Relaxed structures: In0.375Ga0.625As0.625P0.375/In0.4375Al0.5625P on GaAs(001)

Each layer is strained to the substrate's lattice, and an alloy is one quasirandom cell.

A superlattice of the two layers (Al14As14Ga15In19P34), relaxed in r2SCAN:
96
Lattice="7.9917 0 0 0 7.9917 0 0 0 34.3334" pbc="T T T"
Ga 0.08 4.006 0.647
Ga 3.943 4.01 0.681
In 0.037 7.987 0.736
Ga 3.97 7.98 0.729
As 6.009 4.014 1.964
P 2.016 3.994 2.098
P 5.882 7.989 2.068
P 2.123 0.011 2.218
Ga 2.075 2.036 3.529
Ga 2.052 5.966 3.494
In 5.915 1.998 3.575
In 5.955 6.01 3.583
As 0.106 1.981 4.956
As 0.126 6.018 4.968
P 3.882 2.091 5.08
As 3.881 5.906 5.118
In 0.081 0.006 6.625
In 3.922 0.058 6.608
Ga 3.941 3.937 6.554
In 0.023 3.997 6.563
As 2.086 3.981 8.118
As 5.885 3.977 8.063
P 2.001 0.018 8.237
As 5.999 0.015 8.191
Ga 1.98 1.986 9.537
Ga 2.029 6.013 9.493
Ga 5.953 5.953 9.534
Ga 6.011 2.038 9.58
P 0.033 2.093 10.878
As 0.026 5.894 10.882
As 3.963 1.986 10.963
As 3.961 6.004 10.975
In 0.039 0.045 12.378
Ga 3.956 0.007 12.404
Ga 0.107 3.939 12.353
Ga 3.92 3.987 12.356
As 5.994 3.961 13.622
P 5.885 0.031 13.709
P 2.037 3.974 13.82
P 2.109 0.013 13.887
Ga 2.1 2.002 15.24
Ga 2.06 5.982 15.176
In 5.939 6.008 15.179
In 5.886 1.981 15.282
As 0.101 1.988 16.623
As 0.091 5.999 16.585
P 3.88 1.993 16.842
As 3.911 5.987 16.791
Al 3.96 0.019 18.209
In 0.009 4.008 18.219
Al 3.965 3.965 18.183
In 0.021 7.975 18.238
P 5.88 0.007 19.647
P 5.866 3.983 19.617
P 2.11 4.08 19.622
P 2.102 7.906 19.666
Al 5.94 2.013 20.984
Al 2.05 5.973 21.016
Al 5.933 5.975 20.956
In 2.045 2.016 21.075
P 7.972 5.892 22.231
P 7.857 2.094 22.37
P 4.011 5.99 22.383
P 4.134 1.997 22.512
Al 7.946 4.034 23.73
In 7.943 7.949 23.742
Al 4.032 4.028 23.754
Al 4.035 7.955 23.754
P 2.001 3.999 24.995
P 2.103 0 25.086
P 5.981 4.111 25.121
P 5.878 7.882 25.215
In 2.061 2.022 26.596
In 5.944 2.022 26.592
In 2.06 5.973 26.597
Al 5.949 5.974 26.594
P 7.886 5.989 27.913
P 0.002 2.002 28.037
P 4.124 5.979 28.118
P 4.009 2.007 28.24
Al 4.039 4.029 29.503
In 7.941 4.036 29.507
Al 4.046 7.954 29.502
In 7.941 7.951 29.495
P 2.104 4.122 30.837
P 2.097 7.864 30.837
P 5.877 4.002 31.005
P 5.894 7.988 31.021
In 2.052 1.999 32.211
Al 5.946 2.012 32.334
Al 2.046 5.99 32.269
Al 5.951 5.982 32.343
P 7.942 2.077 33.617
P 0.037 5.921 33.562
P 3.962 6.006 33.688
P 4.049 1.988 33.756
